Relaxed structures from a DFT study of these cases:
- the sublimation Mg2(iPr-amd)4(s) → Mg2(iPr-amd)4(g); molecular crystal, 2 formula units per primitive cell
- the sublimation 1/2 Mg2(iPr-amd)4(s) → MgC16H34N4(g); molecular crystal, 2 formula units per primitive cell
- solid Mg2(iPr-amd)4; molecular crystal, 2 formula units per primitive cell
- gaseous Mg2(iPr-amd)4; 2 formula units per primitive cell
- gaseous MgC16H34N4, the monomer of Mg2(iPr-amd)4; 2 formula units per primitive cell

They can include metastable forms, forms that only their symmetry keeps from distorting, and reference structures, such as a clean host or a free molecule. Many lattices were held, and may come from another functional.

The crystal (MgC16H34N4), relaxed in rev-vdW-DF2 with the lattice free:
{"group": "C2/c", "cell": {"a": 23.076, "b": 9.654, "c": 18.031, "beta": 111.19}, "sites": [["C", "8f", 0.0105, 0.2345, 0.6243], ["C", "8f", 0.0145, 0.2281, 0.5423], ["C", "8f", 0.0443, 0.4559, 0.9053], ["C", "8f", 0.0466, 0.4204, 0.3538], ["C", "8f", 0.0564, 0.1109, 0.2013], ["C", "8f", 0.0665, 0.0168, 0.6576], ["C", "8f", 0.1083, 0.4309, 0.9698], ["C", "8f", 0.133, 0.0103, 0.4633], ["C", "8f", 0.1362, 0.0388, 0.6754], ["C", "8f", 0.1371, 0.4765, 0.6813], ["C", "8f", 0.1819, 0.0426, 0.9311], ["C", "8f", 0.183, 0.4412, 0.7645], ["C", "8f", 0.1873, 0.2446, 0.8516], ["C", "8f", 0.2022, 0.4265, 0.315], ["C", "8f", 0.209, 0.0788, 0.3989], ["C", "8f", 0.2425, 0.2557, 0.1178], ["H", "8f", 0.0001, 0.3926, 0.1872], ["H", "8f", 0.0018, 0.3264, 0.5101], ["H", "8f", 0.0066, 0.1335, 0.1844], ["H", "8f", 0.0111, 0.4833, 0.9348], ["H", "8f", 0.0182, 0.1489, 0.9936], ["H", "8f", 0.0436, 0.0041, 0.0931], ["H", "8f", 0.0611, 0.1984, 0.5448], ["H", "8f", 0.0671, 0.3295, 0.3912], ["H", "8f", 0.0754, 0.4454, 0.3185], ["H", "8f", 0.076, 0.0939, 0.2662], ["H", "8f", 0.0793, 0.2024, 0.1875], ["H", "8f", 0.0926, 0.0522, 0.4143], ["H", "8f", 0.0931, 0.4856, 0.1849], ["H", "8f", 0.1073, 0.3433, 0.0085], ["H", "8f", 0.1165, 0.0746, 0.9915], ["H", "8f", 0.1242, 0.4762, 0.5074], ["H", "8f", 0.1265, 0.3839, 0.6429], ["H", "8f", 0.1424, 0.4071, 0.9417], ["H", "8f", 0.1449, 0.1311, 0.645], ["H", "8f", 0.1521, 0.093, 0.5077], ["H", "8f", 0.1555, 0.443, 0.1526], ["H", "8f", 0.156, 0.0519, 0.156], ["H", "8f", 0.1608, 0.3723, 0.317], ["H", "8f", 0.1608, 0.0526, 0.7398], ["H", "8f", 0.1721, 0.1317, 0.3505], ["H", "8f", 0.2205, 0.0876, 0.9821], ["H", "8f", 0.2223, 0.3182, 0.0637], ["H", "8f", 0.2236, 0.1503, 0.1053], ["H", "8f", 0.2253, 0.3971, 0.7577], ["H", "8f", 0.2267, 0.2996, 0.1637], ["H", "8f", 0.2277, 0.3546, 0.2902], ["H", "8f", 0.231, 0.1553, 0.4463], ["H", "8f", 0.2322, 0.4498, 0.3769], ["H", "8f", 0.2443, 0.0434, 0.3753], ["Mg", "8f", 0.0717, 0.2388, 0.7909], ["N", "8f", 0.0214, 0.3335, 0.8546], ["N", "8f", 0.0377, 0.1383, 0.6794], ["N", "8f", 0.1536, 0.1487, 0.8716], ["N", "8f", 0.1539, 0.3396, 0.7996]]}

A free molecule (32 C, 68 H, 2 Mg and 8 N atoms), relaxed in rev-vdW-DF2:
110
pbc="F F F"
H 3.493 -2.7 -0.016
H 2.247 -3.742 0.714
H 3.09 -2.537 1.701
H -3.083 2.818 -1.432
H -2.446 3.684 -0.013
H -3.628 2.383 0.196
H 5.05 -0.112 -1.418
H 3.987 1.012 -0.524
H 4.459 -0.538 0.212
H 1.799 -0.536 -3.214
H 2.241 1.026 -2.475
H 3.474 0.069 -3.339
H -1.437 -3.78 1.175
H 0.167 -4.464 0.816
H -0.564 -4.712 2.426
H -0.185 -1.189 3.643
H -1.631 -1.696 2.736
H -0.933 -2.777 3.974
H 0.45 3.497 2.303
H -0.758 4.294 1.267
H -0.986 4.267 3.037
H -1.794 0.621 3.334
H -0.11 1.196 3.403
H -1.398 2.108 4.24
H -3.567 0.538 -3.81
H -3.932 0.689 -2.069
H -3.08 -0.752 -2.673
H 0.122 1.087 -3.557
H -0.574 -0.547 -3.402
H -1.214 0.58 -4.627
H 2.886 3.057 -2.881
H 3.086 4.83 -2.858
H 4.048 3.8 -1.762
H 0.547 4.948 -2.576
H -0.221 4.263 -1.115
H 0.37 3.178 -2.399
H 3.582 -0.439 2.462
H 3.676 -0.047 4.203
H 2.087 -0.155 3.39
H 2.72 3.574 3.858
H 1.653 2.234 4.336
H 3.311 2.33 4.99
H -0.825 -2.465 -4.384
H -0.932 -4.211 -4.735
H -2.367 -3.317 -4.161
H 1.089 -4.478 -3.191
H 0.951 -4.053 -1.46
H 1.073 -2.764 -2.684
H -4.355 0.217 0.264
H -5.327 -0.427 1.618
H -3.554 -0.267 1.781
H -4.178 -3.993 1.284
H -3.576 -2.786 2.443
H -5.326 -2.908 2.113
H 4.319 3.765 1.994
H 3.006 4.904 1.636
H 4.127 4.422 0.349
H -4.561 -3.834 -1.144
H -3.206 -4.962 -0.93
H -3.51 -4.245 -2.524
H 3.205 -1.746 -1.638
H 1.155 -2.944 2.594
H -2.463 2.568 2.017
H -1.949 2.107 -2.787
H 2.095 4.977 -0.613
H 4.27 1.901 2.754
H -1.253 -4.735 -2.354
H -4.994 -2.109 -0.201
C 1.6 -1.692 0.402
C -1.645 1.679 -0.244
N 1.784 -0.689 -0.474
N 0.417 -1.728 1.022
N -0.962 1.571 0.9
N -1.301 0.828 -1.226
N 1.946 2.897 -0.254
N 2.44 1.871 1.693
N -1.402 -2.741 -1.663
N -2.883 -1.998 -0.133
C 2.667 -2.726 0.701
C -2.754 2.701 -0.395
C 4.186 -0.05 -0.736
C 2.594 0.003 -2.68
C -0.444 -3.992 1.6
C -0.689 -2.05 3.183
C -0.627 3.684 2.174
C -1.161 1.519 3.339
C -3.184 0.337 -2.796
C -0.811 0.509 -3.605
C 3.058 3.926 -2.227
C 0.579 4.115 -1.856
C 3.136 0.164 3.267
C 2.693 2.499 4.092
C -1.276 -3.414 -4.055
C 0.651 -3.762 -2.478
C -4.37 -0.518 1.082
C -4.324 -2.968 1.656
C 3.586 4.057 1.232
C -3.526 -4.04 -1.445
C 2.951 -0.701 -1.374
C 0.193 -2.69 2.111
C -1.38 2.349 2.076
C -1.827 1.024 -2.589
C 1.945 4.029 -1.171
C 3.199 1.652 2.914
C -0.875 -3.721 -2.602
C -4.176 -1.932 0.53
C 2.653 2.917 0.884
C -2.598 -2.901 -1.08
Mg 1.017 1.113 0.34
Mg -0.997 -1.108 -0.412

A free molecule (32 C, 68 H, 2 Mg and 8 N atoms), relaxed in rev-vdW-DF2:
110
pbc="F F F"
H 2.608 -3.633 0.162
H 2.89 -2.962 1.777
H 3.725 -2.265 0.378
H -3.554 2.323 -0.979
H -2.251 3.517 -0.853
H -3.026 2.9 0.619
H 4.768 -0.016 -1.758
H 3.718 1.141 -0.899
H 4.399 -0.252 -0.027
H 1.342 -0.873 -3.042
H 1.786 0.786 -2.588
H 2.946 -0.22 -3.495
H -1.255 -4.211 2.99
H -1.757 -2.543 2.596
H -1.523 -3.72 1.288
H 1.906 -2.256 3.519
H 0.266 -1.714 3.939
H 0.756 -3.399 4.257
H 0.282 3.157 2.328
H -1.148 3.87 1.541
H -1.163 3.56 3.298
H -1.338 -0.193 3.056
H 0.196 0.699 3.172
H -1.19 1.19 4.183
H -3.953 0.361 -2.086
H -2.951 -0.833 -2.939
H -3.724 0.497 -3.854
H -0.099 1.494 -3.744
H -0.664 -0.192 -3.863
H -1.47 1.086 -4.809
H 2.477 2.863 -3.013
H 2.816 4.606 -3.196
H 3.836 3.597 -2.132
H 0.385 5.048 -2.576
H -0.221 4.575 -0.963
H 0.036 3.331 -2.217
H 3.809 -0.23 2.329
H 4.005 0.188 4.057
H 2.375 -0.013 3.362
H 2.765 3.737 3.744
H 1.798 2.332 4.254
H 3.461 2.542 4.872
H -0.194 -2.363 -3.956
H -0.515 -4.026 -4.517
H -1.872 -2.92 -4.159
H 0.965 -4.881 -2.616
H 0.552 -4.483 -0.92
H 1.219 -3.225 -1.995
H -4.152 0.544 0.484
H -5.365 -0.151 1.592
H -3.627 -0.258 1.988
H -4.556 -3.754 0.925
H -4.017 -2.749 2.288
H -5.706 -2.647 1.719
H 4.337 3.974 1.812
H 3.064 5.098 1.296
H 4.19 4.435 0.097
H -4.685 -3.296 -1.433
H -3.561 -4.643 -1.164
H -3.528 -3.762 -2.703
H 3.067 -1.792 -1.56
H 0.895 -3.865 1.834
H -2.471 1.792 2.139
H -2.269 2.153 -2.737
H 2.189 5.017 -0.841
H 4.387 2.166 2.602
H -1.488 -4.617 -2.32
H -5.007 -1.607 -0.391
C 1.61 -1.746 0.522
C -1.641 1.52 -0.345
N 1.679 -0.719 -0.366
N 0.464 -1.901 1.167
N -0.951 1.2 0.785
N -1.338 0.791 -1.408
N 1.882 2.992 -0.317
N 2.525 2.014 1.61
N -1.363 -2.684 -1.47
N -2.915 -1.781 -0.103
C 2.778 -2.696 0.719
C -2.682 2.619 -0.382
C 3.981 0.075 -0.991
C 2.174 -0.237 -2.709
C -1.137 -3.391 2.264
C 0.85 -2.561 3.547
C -0.82 3.17 2.325
C -0.901 0.807 3.191
C -3.23 0.231 -2.905
C -0.99 0.857 -3.845
C 2.805 3.769 -2.479
C 0.43 4.271 -1.797
C 3.391 0.36 3.159
C 2.814 2.665 3.988
C -0.865 -3.23 -3.839
C 0.554 -4.102 -1.953
C -4.36 -0.293 1.165
C -4.659 -2.765 1.393
C 3.624 4.193 1.009
C -3.661 -3.644 -1.618
C 2.747 -0.748 -1.39
C 0.326 -2.972 2.163
C -1.366 1.754 2.087
C -1.972 1.088 -2.697
C 1.863 4.064 -1.302
C 3.343 1.846 2.801
C -0.863 -3.703 -2.378
C -4.258 -1.631 0.433
C 2.667 3.046 0.769
C -2.633 -2.688 -1.046
Mg 1.102 1.166 0.329
Mg -0.917 -1.023 -0.239

A free molecule (16 C, 34 H, 1 Mg and 4 N atoms), relaxed in rev-vdW-DF2:
55
pbc="F F F"
H 2.857 -3.446 -0.599
H 1.348 -4.29 -0.172
H 2.354 -3.583 1.103
H 4.894 -0.647 -1.425
H 4.158 -1.401 0.017
H 3.821 0.307 -0.357
H 1.673 -0.398 -3.394
H 2.337 0.908 -2.378
H 3.424 -0.039 -3.432
H -2.297 -1.787 1.884
H -2.363 -3.054 0.633
H -2.406 -3.503 2.363
H 1.207 -2.627 3.06
H -0.19 -1.561 3.345
H -0.282 -3.291 3.788
H -1.112 0.91 -3.689
H -2.645 1.672 -4.206
H -1.449 2.605 -3.263
H -3.937 -0.238 -3.084
H -3.683 -0.585 -1.348
H -2.414 -0.989 -2.534
H 2.209 2.534 1.252
H 1.891 3.075 2.926
H 1.619 1.37 2.468
H -1.874 2.832 2.686
H -0.808 1.554 3.32
H -0.521 3.261 3.769
H -1.662 4.123 0.438
H -3.132 3.183 0.09
H -2.127 3.769 -1.245
H 2.953 -2.081 -2.09
H -0.151 -3.92 1.376
H -3.369 1.838 -1.819
H 0.066 3.786 1.394
N 1.556 -1.12 -0.822
C 1.21 -2.143 -0.028
N 0.081 -1.94 0.667
N -1.579 1.05 -1.015
N -0.3 1.833 0.663
C 1.993 -3.432 0.074
C 3.984 -0.688 -0.804
C 2.537 -0.099 -2.782
C -1.968 -2.808 1.63
C 0.108 -2.579 3.042
C -1.908 1.612 -3.389
C -3.192 -0.25 -2.274
C 1.541 2.414 2.119
C -0.833 2.593 2.95
C -2.091 3.362 -0.224
C 2.757 -1.088 -1.636
C -0.439 -2.882 1.639
C -2.558 1.13 -2.083
C 0.094 2.73 1.733
C -1.308 2.07 -0.188
Mg -0.072 -0.052 -0.144

A free molecule (16 C, 34 H, 1 Mg and 4 N atoms), relaxed in rev-vdW-DF2:
55
pbc="F F F"
H 2.846 -2.253 -2.685
H 3.366 -2.751 -1.056
H 3.921 -1.208 -1.727
H 1.089 -0.14 -5.043
H 2.32 0.048 -3.764
H 0.806 0.981 -3.678
H -1.408 -1.988 -2.882
H -1.413 -0.225 -3.151
H -1.117 -1.332 -4.52
H 2.575 -3.249 1.166
H 3.474 -2.658 2.591
H 1.719 -2.348 2.439
H 3.281 1.005 1.647
H 2.107 0.182 2.706
H 3.853 -0.138 2.897
H -3.257 -2.072 -0.194
H -4.525 -2.202 1.061
H -4.301 -0.675 0.162
H -2.734 -2.964 2.734
H -1.314 -1.925 3.05
H -1.455 -2.794 1.5
H -0.448 3.174 -1.896
H 0.142 4.659 -1.096
H 1.025 3.12 -0.893
H -0.786 3.584 2.408
H 0.819 3.367 1.668
H -0.067 4.905 1.447
H -4.032 1.408 1.375
H -3.107 2.93 1.421
H -3 1.773 2.768
H 1.007 -2.081 -3.467
H 3.909 -1.176 0.627
H -3.301 -0.545 2.475
H -1.812 3.709 0.112
N 0.744 -0.909 -1.723
C 1.873 -1.188 -1.057
N 1.871 -0.781 0.22
N -1.769 -0.174 1.065
N -0.948 1.789 0.332
C 3.06 -1.893 -1.673
C 1.238 0.006 -3.961
C -0.931 -1.172 -3.447
C 2.667 -2.416 1.88
C 3.058 0.058 2.161
C -3.774 -1.529 0.615
C -2.024 -2.258 2.278
C 0.022 3.571 -0.984
C -0.179 3.811 1.518
C -3.077 1.864 1.673
C 0.568 -1.112 -3.149
C 2.938 -1.089 1.155
C -2.751 -1.06 1.661
C -0.819 3.231 0.248
C -1.916 1.157 1.011
Mg -0.029 -0.024 -0.027
